Relaxed structures from a DFT study of IrF6 adsorbed on Ir(111) precovered with 5.8 CH3 per nm²

They can include metastable forms and reference structures, such as a clean host or a free molecule. Learned potentials proposed many of the starting structures, and made any amorphous part.

A slab (C6F6H18Ir97, net moment 1 μB), relaxed in rev-vdW-DF2 with the first 64 atoms held:
127
Lattice="10.9144 0 0 -5.4572 9.4522 0 0 0 30" pbc="T T F"
Ir 1.364 0.788 6
Ir 4.093 0.788 6
Ir 6.822 0.788 6
Ir 9.55 0.788 6
Ir 0 3.151 6
Ir 2.729 3.151 6
Ir 5.457 3.151 6
Ir 8.186 3.151 6
Ir -1.364 5.514 6
Ir 1.364 5.514 6
Ir 4.093 5.514 6
Ir 6.822 5.514 6
Ir -2.729 7.877 6
Ir 0 7.877 6
Ir 2.729 7.877 6
Ir 5.457 7.877 6
Ir 0 0 8.228
Ir 2.729 0 8.228
Ir 5.457 0 8.228
Ir 8.186 0 8.228
Ir -1.364 2.363 8.228
Ir 1.364 2.363 8.228
Ir 4.093 2.363 8.228
Ir 6.822 2.363 8.228
Ir -2.729 4.726 8.228
Ir 0 4.726 8.228
Ir 2.729 4.726 8.228
Ir 5.457 4.726 8.228
Ir -4.093 7.089 8.228
Ir -1.364 7.089 8.228
Ir 1.364 7.089 8.228
Ir 4.093 7.089 8.228
Ir 0 1.575 10.456
Ir 2.729 1.575 10.456
Ir 5.457 1.575 10.456
Ir 8.186 1.575 10.456
Ir -1.364 3.938 10.456
Ir 1.364 3.938 10.456
Ir 4.093 3.938 10.456
Ir 6.822 3.938 10.456
Ir -2.729 6.301 10.456
Ir 0 6.301 10.456
Ir 2.729 6.301 10.456
Ir 5.457 6.301 10.456
Ir -4.093 8.665 10.456
Ir -1.364 8.665 10.456
Ir 1.364 8.665 10.456
Ir 4.093 8.665 10.456
Ir 1.364 0.788 12.684
Ir 4.093 0.788 12.684
Ir 6.822 0.788 12.684
Ir 9.55 0.788 12.684
Ir 0 3.151 12.684
Ir 2.729 3.151 12.684
Ir 5.457 3.151 12.684
Ir 8.186 3.151 12.684
Ir -1.364 5.514 12.684
Ir 1.364 5.514 12.684
Ir 4.093 5.514 12.684
Ir 6.822 5.514 12.684
Ir -2.729 7.877 12.684
Ir 0 7.877 12.684
Ir 2.729 7.877 12.684
Ir 5.457 7.877 12.684
Ir 0.001 0.014 14.896
Ir 5.462 0 14.948
Ir 8.178 0.011 14.93
Ir 1.362 2.349 14.886
Ir -1.361 2.357 14.949
Ir 4.12 2.362 14.929
Ir 6.828 2.359 14.95
Ir -0.007 4.716 14.891
Ir 2.747 4.715 14.892
Ir 5.469 4.72 14.949
Ir 8.185 4.701 14.929
Ir -1.362 7.098 14.883
Ir 1.372 7.101 14.891
Ir 4.11 7.085 14.885
Ir 6.814 7.071 14.895
Ir -2.707 9.445 14.894
Ir 2.734 1.563 17.038
Ir 1.367 3.94 17.025
Ir -2.723 6.305 17.033
Ir 0.013 6.298 17.025
Ir 2.73 6.288 17.031
Ir -4.083 8.654 17.027
Ir 4.112 8.661 17.035
Ir 5.445 1.556 17.12
Ir 8.215 1.56 17.12
Ir 6.828 3.957 17.127
Ir 0.058 1.551 17.189
Ir 4.047 3.945 17.164
Ir -1.319 3.975 17.171
Ir 5.455 6.342 17.187
Ir -1.393 8.628 17.192
Ir 1.393 8.606 17.17
C 3.632 3.88 19.244
C 1.665 8.262 19.246
C 0.35 1.39 19.289
F 8.204 1.533 19.276
F 5.442 1.577 19.276
F 6.861 3.949 19.278
C -1.145 4.352 19.251
C 5.451 6.662 19.289
C -1.656 8.446 19.294
H 2.81 4.558 19.522
H -0.142 4.718 19.523
H 1.482 7.211 19.521
H 1.085 0.615 19.551
H 3.376 2.86 19.561
H -1.893 5.089 19.574
H 5.757 7.685 19.552
H -2.691 8.184 19.558
H 2.677 8.545 19.566
H -0.62 1.14 19.738
H 0.707 2.352 19.68
H 6.149 5.945 19.738
H 4.438 6.491 19.678
H -0.991 7.661 19.678
H -1.394 9.411 19.746
H -1.334 3.402 19.761
H 4.547 4.194 19.756
H 0.938 8.9 19.76
Ir 6.835 2.352 20.491
F 6.793 0.801 21.584
F 8.196 3.092 21.587
F 5.512 3.162 21.585

A slab (C6F6H18Ir97, net moment 1 μB), relaxed in rev-vdW-DF2 with the first 64 atoms held:
127
Lattice="10.9144 0 0 -5.4572 9.4522 0 0 0 30" pbc="T T F"
Ir 1.364 0.788 6
Ir 4.093 0.788 6
Ir 6.822 0.788 6
Ir 9.55 0.788 6
Ir 0 3.151 6
Ir 2.729 3.151 6
Ir 5.457 3.151 6
Ir 8.186 3.151 6
Ir -1.364 5.514 6
Ir 1.364 5.514 6
Ir 4.093 5.514 6
Ir 6.822 5.514 6
Ir -2.729 7.877 6
Ir 0 7.877 6
Ir 2.729 7.877 6
Ir 5.457 7.877 6
Ir 0 0 8.228
Ir 2.729 0 8.228
Ir 5.457 0 8.228
Ir 8.186 0 8.228
Ir -1.364 2.363 8.228
Ir 1.364 2.363 8.228
Ir 4.093 2.363 8.228
Ir 6.822 2.363 8.228
Ir -2.729 4.726 8.228
Ir 0 4.726 8.228
Ir 2.729 4.726 8.228
Ir 5.457 4.726 8.228
Ir -4.093 7.089 8.228
Ir -1.364 7.089 8.228
Ir 1.364 7.089 8.228
Ir 4.093 7.089 8.228
Ir 0 1.575 10.456
Ir 2.729 1.575 10.456
Ir 5.457 1.575 10.456
Ir 8.186 1.575 10.456
Ir -1.364 3.938 10.456
Ir 1.364 3.938 10.456
Ir 4.093 3.938 10.456
Ir 6.822 3.938 10.456
Ir -2.729 6.301 10.456
Ir 0 6.301 10.456
Ir 2.729 6.301 10.456
Ir 5.457 6.301 10.456
Ir -4.093 8.665 10.456
Ir -1.364 8.665 10.456
Ir 1.364 8.665 10.456
Ir 4.093 8.665 10.456
Ir 1.364 0.788 12.684
Ir 4.093 0.788 12.684
Ir 6.822 0.788 12.684
Ir 9.55 0.788 12.684
Ir 0 3.151 12.684
Ir 2.729 3.151 12.684
Ir 5.457 3.151 12.684
Ir 8.186 3.151 12.684
Ir -1.364 5.514 12.684
Ir 1.364 5.514 12.684
Ir 4.093 5.514 12.684
Ir 6.822 5.514 12.684
Ir -2.729 7.877 12.684
Ir 0 7.877 12.684
Ir 2.729 7.877 12.684
Ir 5.457 7.877 12.684
Ir 5.463 0.001 14.94
Ir 8.183 0.007 14.908
Ir 6.826 2.346 14.914
Ir 1.38 2.367 14.885
Ir 4.119 2.353 14.904
Ir 9.546 2.353 14.889
Ir -2.723 4.732 14.897
Ir 0.018 4.724 14.913
Ir 2.731 4.735 14.924
Ir 5.466 4.734 14.901
Ir -4.081 7.083 14.946
Ir -1.357 7.087 14.936
Ir 1.364 7.101 14.908
Ir 4.111 7.078 14.896
Ir -5.447 9.434 14.9
Ir -2.713 9.427 14.924
Ir 0.017 1.582 17.025
Ir 2.742 1.572 17.037
Ir -1.356 3.918 17.035
Ir 4.109 3.92 17.045
Ir 6.839 3.928 17.042
Ir 4.138 8.694 17.037
Ir -2.735 6.275 17.114
Ir 0.011 6.259 17.087
Ir 2.724 6.272 17.071
Ir -1.348 8.667 17.11
Ir 1.422 8.659 17.121
Ir 5.468 1.589 17.188
Ir 8.228 1.598 17.206
Ir 1.394 3.885 17.19
Ir 5.449 6.266 17.181
Ir -4.103 8.692 17.175
C 2.354 7.898 18.886
H 2.545 6.776 19.029
F 0.128 6.209 19.213
H 3.277 8.398 19.245
C 5.289 1.764 19.297
C 8.518 1.752 19.304
C 1.447 3.69 19.306
C 5.258 5.974 19.277
F -2.633 6.102 19.285
F -1.305 8.589 19.264
C -4.205 8.976 19.272
H 4.536 5.18 19.524
H 2.003 0.256 19.599
H 9.559 1.531 19.584
H 4.233 1.836 19.592
H 1.853 2.714 19.609
H 5.823 2.659 19.645
H 8.281 2.769 19.647
H 1.551 8.067 19.631
H -5.2 9.323 19.586
H 0.426 3.798 19.698
H 2.076 4.487 19.726
H 6.238 5.701 19.684
H 4.922 6.914 19.735
H -3.988 8.013 19.746
H 5.716 0.863 19.754
H 7.847 1.037 19.797
Ir -1.239 6.965 20.441
F 0.17 7.804 21.42
F -1.144 5.372 21.47
F -2.554 7.693 21.598

A slab (C6F6H18Ir97), relaxed in rev-vdW-DF2 with the first 64 atoms held:
127
Lattice="10.9144 0 0 -5.4572 9.4522 0 0 0 30" pbc="T T F"
Ir 1.364 0.788 6
Ir 4.093 0.788 6
Ir 6.822 0.788 6
Ir 9.55 0.788 6
Ir 0 3.151 6
Ir 2.729 3.151 6
Ir 5.457 3.151 6
Ir 8.186 3.151 6
Ir -1.364 5.514 6
Ir 1.364 5.514 6
Ir 4.093 5.514 6
Ir 6.822 5.514 6
Ir -2.729 7.877 6
Ir 0 7.877 6
Ir 2.729 7.877 6
Ir 5.457 7.877 6
Ir 0 0 8.228
Ir 2.729 0 8.228
Ir 5.457 0 8.228
Ir 8.186 0 8.228
Ir -1.364 2.363 8.228
Ir 1.364 2.363 8.228
Ir 4.093 2.363 8.228
Ir 6.822 2.363 8.228
Ir -2.729 4.726 8.228
Ir 0 4.726 8.228
Ir 2.729 4.726 8.228
Ir 5.457 4.726 8.228
Ir -4.093 7.089 8.228
Ir -1.364 7.089 8.228
Ir 1.364 7.089 8.228
Ir 4.093 7.089 8.228
Ir 0 1.575 10.456
Ir 2.729 1.575 10.456
Ir 5.457 1.575 10.456
Ir 8.186 1.575 10.456
Ir -1.364 3.938 10.456
Ir 1.364 3.938 10.456
Ir 4.093 3.938 10.456
Ir 6.822 3.938 10.456
Ir -2.729 6.301 10.456
Ir 0 6.301 10.456
Ir 2.729 6.301 10.456
Ir 5.457 6.301 10.456
Ir -4.093 8.665 10.456
Ir -1.364 8.665 10.456
Ir 1.364 8.665 10.456
Ir 4.093 8.665 10.456
Ir 1.364 0.788 12.684
Ir 4.093 0.788 12.684
Ir 6.822 0.788 12.684
Ir 9.55 0.788 12.684
Ir 0 3.151 12.684
Ir 2.729 3.151 12.684
Ir 5.457 3.151 12.684
Ir 8.186 3.151 12.684
Ir -1.364 5.514 12.684
Ir 1.364 5.514 12.684
Ir 4.093 5.514 12.684
Ir 6.822 5.514 12.684
Ir -2.729 7.877 12.684
Ir 0 7.877 12.684
Ir 2.729 7.877 12.684
Ir 5.457 7.877 12.684
Ir 0.015 0.005 14.927
Ir 8.181 0.007 14.936
Ir -1.343 2.334 14.924
Ir 1.372 2.349 14.925
Ir 4.071 2.356 14.925
Ir 6.819 2.36 14.881
Ir -2.717 4.716 14.879
Ir 0.025 4.734 14.894
Ir 2.751 4.727 14.937
Ir 5.465 4.731 14.879
Ir -4.075 7.11 14.924
Ir -1.362 7.072 14.936
Ir 1.372 7.084 14.935
Ir 4.081 7.096 14.891
Ir 0.005 9.426 14.892
Ir -2.734 9.45 14.926
Ir 5.45 1.546 17.02
Ir -1.325 3.932 17.019
Ir 5.451 6.324 17.02
Ir 8.168 1.598 17.087
Ir 1.376 3.936 17.055
Ir 4.137 3.936 17.087
Ir 6.831 3.936 17.061
Ir -2.734 6.259 17.083
Ir -1.357 8.652 17.057
Ir 4.096 8.66 17.054
Ir 0.003 1.591 17.197
Ir 2.757 1.563 17.188
Ir 0 6.275 17.181
Ir 2.764 6.3 17.184
Ir -4.099 8.648 17.196
Ir 1.358 8.678 17.176
F 7.865 2.159 19.094
F 4.787 3.926 19.092
F -3.059 5.71 19.091
C 3.119 1.633 19.276
C -0.229 1.858 19.284
C -0.232 6.003 19.272
C 3.107 6.213 19.276
C -4.214 8.3 19.282
C 1.259 9.01 19.271
H 6.159 0.47 19.523
H 4.188 1.6 19.525
H -0.721 2.807 19.535
H -0.732 5.058 19.519
H 4.173 6.249 19.533
H 6.121 7.399 19.528
H 2.611 0.785 19.743
H 10.046 1.049 19.665
H 0.76 1.828 19.749
H 2.727 2.586 19.658
Ir 6.836 3.932 19.719
H 2.714 5.258 19.653
H 0.757 6.024 19.737
H -0.863 6.816 19.657
H 2.593 7.058 19.741
H -3.197 8.148 19.668
H 0.774 8.146 19.735
H 2.281 9.137 19.654
H -4.682 9.171 19.749
F 6.032 2.539 20.732
F 8.445 3.933 20.73
F 6.03 5.325 20.73

A slab (C6F6H18Ir97), relaxed in rev-vdW-DF2 with the first 64 atoms held:
127
Lattice="10.9144 0 0 -5.4572 9.4522 0 0 0 30" pbc="T T F"
Ir 1.364 0.788 6
Ir 4.093 0.788 6
Ir 6.822 0.788 6
Ir 9.55 0.788 6
Ir 0 3.151 6
Ir 2.729 3.151 6
Ir 5.457 3.151 6
Ir 8.186 3.151 6
Ir -1.364 5.514 6
Ir 1.364 5.514 6
Ir 4.093 5.514 6
Ir 6.822 5.514 6
Ir -2.729 7.877 6
Ir 0 7.877 6
Ir 2.729 7.877 6
Ir 5.457 7.877 6
Ir 0 0 8.228
Ir 2.729 0 8.228
Ir 5.457 0 8.228
Ir 8.186 0 8.228
Ir -1.364 2.363 8.228
Ir 1.364 2.363 8.228
Ir 4.093 2.363 8.228
Ir 6.822 2.363 8.228
Ir -2.729 4.726 8.228
Ir 0 4.726 8.228
Ir 2.729 4.726 8.228
Ir 5.457 4.726 8.228
Ir -4.093 7.089 8.228
Ir -1.364 7.089 8.228
Ir 1.364 7.089 8.228
Ir 4.093 7.089 8.228
Ir 0 1.575 10.456
Ir 2.729 1.575 10.456
Ir 5.457 1.575 10.456
Ir 8.186 1.575 10.456
Ir -1.364 3.938 10.456
Ir 1.364 3.938 10.456
Ir 4.093 3.938 10.456
Ir 6.822 3.938 10.456
Ir -2.729 6.301 10.456
Ir 0 6.301 10.456
Ir 2.729 6.301 10.456
Ir 5.457 6.301 10.456
Ir -4.093 8.665 10.456
Ir -1.364 8.665 10.456
Ir 1.364 8.665 10.456
Ir 4.093 8.665 10.456
Ir 1.364 0.788 12.684
Ir 4.093 0.788 12.684
Ir 6.822 0.788 12.684
Ir 9.55 0.788 12.684
Ir 0 3.151 12.684
Ir 2.729 3.151 12.684
Ir 5.457 3.151 12.684
Ir 8.186 3.151 12.684
Ir -1.364 5.514 12.684
Ir 1.364 5.514 12.684
Ir 4.093 5.514 12.684
Ir 6.822 5.514 12.684
Ir -2.729 7.877 12.684
Ir 0 7.877 12.684
Ir 2.729 7.877 12.684
Ir 5.457 7.877 12.684
Ir 0.032 0.004 14.926
Ir 8.188 0.013 14.909
Ir -1.346 2.337 14.92
Ir 1.376 2.34 14.933
Ir 4.071 2.354 14.924
Ir 6.813 2.36 14.886
Ir -2.72 4.723 14.886
Ir 0.014 4.728 14.893
Ir 2.75 4.72 14.924
Ir 5.467 4.729 14.878
Ir -4.061 7.115 14.93
Ir 1.366 7.07 14.902
Ir 4.09 7.092 14.885
Ir -0.02 9.428 14.895
Ir -1.362 7.088 14.966
Ir -2.722 9.443 14.958
Ir 5.453 1.539 17.03
Ir -1.348 3.923 17.017
Ir 1.371 3.93 17.045
Ir 5.459 6.322 17.015
Ir 1.377 8.66 17.044
Ir 4.08 8.668 17.039
Ir 8.143 1.577 17.093
Ir 4.142 3.944 17.08
Ir 6.827 3.932 17.072
Ir -2.736 6.256 17.093
Ir -0.023 1.589 17.199
Ir 2.744 1.595 17.184
Ir 0.037 6.249 17.168
Ir 2.77 6.324 17.178
Ir -1.321 8.647 17.203
Ir -4.116 8.654 17.192
F 7.726 2.074 19.107
F 4.762 4.034 19.091
F -3.001 5.689 19.108
C 0.095 5.646 19.208
C -0.366 1.832 19.273
C 2.87 1.95 19.268
C 3.116 6.453 19.268
C -4.413 8.334 19.267
C -1.019 8.568 19.3
H 0.711 4.748 19.394
H -0.75 2.831 19.523
H 2.381 2.898 19.539
H 4.18 6.562 19.515
H 6.442 7.267 19.516
H 9.798 1.106 19.608
H 3.913 2.01 19.594
H -0.923 5.442 19.564
H 0.049 8.507 19.554
H 5.589 8.835 19.608
H 4.045 0.032 19.743
Ir 6.807 3.92 19.724
H 2.764 5.518 19.723
H 2.562 7.314 19.67
H -1.543 7.689 19.694
H 2.357 1.121 19.765
H 0.583 1.666 19.787
H 0.541 6.478 19.765
H -3.539 8.75 19.783
F 5.928 2.564 20.719
F 8.422 3.85 20.724
F 6.073 5.348 20.74

A slab (C6F6H18Ir97, net moment 1.1 μB), relaxed in rev-vdW-DF2 with the first 64 atoms held:
127
Lattice="10.9144 0 0 -5.4572 9.4522 0 0 0 30" pbc="T T F"
Ir 1.364 0.788 6
Ir 4.093 0.788 6
Ir 6.822 0.788 6
Ir 9.55 0.788 6
Ir 0 3.151 6
Ir 2.729 3.151 6
Ir 5.457 3.151 6
Ir 8.186 3.151 6
Ir -1.364 5.514 6
Ir 1.364 5.514 6
Ir 4.093 5.514 6
Ir 6.822 5.514 6
Ir -2.729 7.877 6
Ir 0 7.877 6
Ir 2.729 7.877 6
Ir 5.457 7.877 6
Ir 0 0 8.228
Ir 2.729 0 8.228
Ir 5.457 0 8.228
Ir 8.186 0 8.228
Ir -1.364 2.363 8.228
Ir 1.364 2.363 8.228
Ir 4.093 2.363 8.228
Ir 6.822 2.363 8.228
Ir -2.729 4.726 8.228
Ir 0 4.726 8.228
Ir 2.729 4.726 8.228
Ir 5.457 4.726 8.228
Ir -4.093 7.089 8.228
Ir -1.364 7.089 8.228
Ir 1.364 7.089 8.228
Ir 4.093 7.089 8.228
Ir 0 1.575 10.456
Ir 2.729 1.575 10.456
Ir 5.457 1.575 10.456
Ir 8.186 1.575 10.456
Ir -1.364 3.938 10.456
Ir 1.364 3.938 10.456
Ir 4.093 3.938 10.456
Ir 6.822 3.938 10.456
Ir -2.729 6.301 10.456
Ir 0 6.301 10.456
Ir 2.729 6.301 10.456
Ir 5.457 6.301 10.456
Ir -4.093 8.665 10.456
Ir -1.364 8.665 10.456
Ir 1.364 8.665 10.456
Ir 4.093 8.665 10.456
Ir 1.364 0.788 12.684
Ir 4.093 0.788 12.684
Ir 6.822 0.788 12.684
Ir 9.55 0.788 12.684
Ir 0 3.151 12.684
Ir 2.729 3.151 12.684
Ir 5.457 3.151 12.684
Ir 8.186 3.151 12.684
Ir -1.364 5.514 12.684
Ir 1.364 5.514 12.684
Ir 4.093 5.514 12.684
Ir 6.822 5.514 12.684
Ir -2.729 7.877 12.684
Ir 0 7.877 12.684
Ir 2.729 7.877 12.684
Ir 5.457 7.877 12.684
Ir 8.181 0.005 14.915
Ir 4.119 2.345 14.904
Ir 6.823 2.344 14.914
Ir 1.377 2.365 14.888
Ir 9.543 2.351 14.893
Ir -2.724 4.735 14.894
Ir 0.017 4.729 14.917
Ir 2.727 4.719 14.894
Ir 5.464 4.734 14.896
Ir -4.085 7.085 14.943
Ir -1.357 7.09 14.94
Ir 1.362 7.105 14.925
Ir 4.106 7.084 14.887
Ir -5.442 9.439 14.89
Ir -2.712 9.427 14.931
Ir 5.467 -0.001 14.955
Ir 0.011 1.583 17.025
Ir 2.737 1.575 17.038
Ir -1.353 3.926 17.034
Ir 4.103 3.929 17.038
Ir 6.83 3.936 17.037
Ir 2.742 6.272 17.029
Ir 4.122 8.676 17.035
Ir -2.741 6.277 17.107
Ir 0.032 6.273 17.101
Ir -1.351 8.667 17.124
Ir 5.456 1.601 17.193
Ir 8.225 1.608 17.196
Ir 1.396 3.897 17.191
Ir 5.43 6.277 17.182
Ir -4.114 8.694 17.173
Ir 1.438 8.657 17.158
F 0.059 6.192 19.236
C 2.005 8.282 19.173
C 5.225 1.825 19.292
C 8.552 1.934 19.275
C 1.452 3.726 19.307
F -2.684 6.081 19.257
C 5.158 6.054 19.279
F -1.341 8.571 19.291
C -4.24 9.002 19.265
H 2.109 7.21 19.405
H 8.572 3.005 19.536
H 4.49 5.213 19.525
H 2.938 8.79 19.46
H 1.973 0.276 19.595
H 9.504 1.487 19.597
H 4.165 1.895 19.573
H 5.745 2.731 19.635
H 1.931 2.787 19.62
H -5.235 9.361 19.565
H 0.425 3.759 19.694
H 2.015 4.576 19.716
H 6.144 5.871 19.724
H 4.725 6.976 19.688
H -4.042 8.04 19.749
H 5.649 0.936 19.774
H 7.721 1.455 19.806
H 1.175 8.668 19.784
Ir -1.326 6.929 20.457
F -1.275 5.312 21.451
F 0.006 7.737 21.548
F -2.684 7.624 21.585

A slab (C6F6H18Ir97, net moment 2.2 μB), relaxed in rev-vdW-DF2 with the first 64 atoms held:
127
Lattice="10.9144 0 0 -5.4572 9.4522 0 0 0 30" pbc="T T F"
Ir 1.364 0.788 6
Ir 4.093 0.788 6
Ir 6.822 0.788 6
Ir 9.55 0.788 6
Ir 0 3.151 6
Ir 2.729 3.151 6
Ir 5.457 3.151 6
Ir 8.186 3.151 6
Ir -1.364 5.514 6
Ir 1.364 5.514 6
Ir 4.093 5.514 6
Ir 6.822 5.514 6
Ir -2.729 7.877 6
Ir 0 7.877 6
Ir 2.729 7.877 6
Ir 5.457 7.877 6
Ir 0 0 8.228
Ir 2.729 0 8.228
Ir 5.457 0 8.228
Ir 8.186 0 8.228
Ir -1.364 2.363 8.228
Ir 1.364 2.363 8.228
Ir 4.093 2.363 8.228
Ir 6.822 2.363 8.228
Ir -2.729 4.726 8.228
Ir 0 4.726 8.228
Ir 2.729 4.726 8.228
Ir 5.457 4.726 8.228
Ir -4.093 7.089 8.228
Ir -1.364 7.089 8.228
Ir 1.364 7.089 8.228
Ir 4.093 7.089 8.228
Ir 0 1.575 10.456
Ir 2.729 1.575 10.456
Ir 5.457 1.575 10.456
Ir 8.186 1.575 10.456
Ir -1.364 3.938 10.456
Ir 1.364 3.938 10.456
Ir 4.093 3.938 10.456
Ir 6.822 3.938 10.456
Ir -2.729 6.301 10.456
Ir 0 6.301 10.456
Ir 2.729 6.301 10.456
Ir 5.457 6.301 10.456
Ir -4.093 8.665 10.456
Ir -1.364 8.665 10.456
Ir 1.364 8.665 10.456
Ir 4.093 8.665 10.456
Ir 1.364 0.788 12.684
Ir 4.093 0.788 12.684
Ir 6.822 0.788 12.684
Ir 9.55 0.788 12.684
Ir 0 3.151 12.684
Ir 2.729 3.151 12.684
Ir 5.457 3.151 12.684
Ir 8.186 3.151 12.684
Ir -1.364 5.514 12.684
Ir 1.364 5.514 12.684
Ir 4.093 5.514 12.684
Ir 6.822 5.514 12.684
Ir -2.729 7.877 12.684
Ir 0 7.877 12.684
Ir 2.729 7.877 12.684
Ir 5.457 7.877 12.684
Ir 0.005 0.014 14.906
Ir -1.349 2.365 14.922
Ir 1.365 2.353 14.905
Ir 4.095 2.368 14.918
Ir 6.824 2.359 14.886
Ir -2.717 4.716 14.905
Ir -0.001 4.717 14.912
Ir 2.738 4.714 14.908
Ir 5.452 4.729 14.925
Ir -1.353 7.098 14.901
Ir 1.375 7.092 14.908
Ir 4.106 7.08 14.895
Ir 6.816 7.073 14.906
Ir -2.709 9.449 14.912
Ir 0.004 9.44 14.921
Ir 2.724 9.444 14.902
Ir -2.722 6.289 17.04
Ir -4.075 8.664 17.044
Ir 4.103 8.652 17.035
Ir 2.731 1.569 17.082
Ir 5.466 1.571 17.065
Ir 8.164 1.588 17.051
Ir 1.375 3.925 17.066
Ir 6.831 3.917 17.061
Ir 0.026 6.289 17.052
Ir 2.732 6.285 17.059
Ir -0.002 1.552 17.178
Ir 4.104 3.932 17.195
Ir -1.365 3.957 17.216
Ir 5.473 6.325 17.196
Ir -1.359 8.636 17.181
Ir 1.405 8.662 17.208
C -0.251 1.273 19.259
C 4.117 3.877 19.31
C -1.474 4.224 19.319
C 5.682 6.63 19.29
C -1.459 8.306 19.268
C 1.719 8.677 19.309
H 9.603 1.319 19.545
H 6.183 7.577 19.541
H 0.177 0.32 19.593
H 3.635 2.952 19.637
H -1.921 5.194 19.582
H -0.882 7.42 19.568
H -2.499 8.193 19.601
H 2.786 8.755 19.566
H 6.641 0.082 19.739
H 0.298 2.091 19.738
H 8.821 3.422 19.74
H 5.151 3.908 19.678
H -0.46 4.173 19.74
H 3.557 4.739 19.695
H 6.272 5.804 19.709
H 4.679 6.639 19.738
H 1.322 7.742 19.727
H -1.035 9.201 19.737
F 2.586 1.329 20.086
F -3.954 8.952 21.674
F 4.087 0.166 21.993
Ir 2.45 1.114 22.003
F 0.825 2.085 21.974
F 3.398 2.729 22.235
F 2.301 0.881 23.856
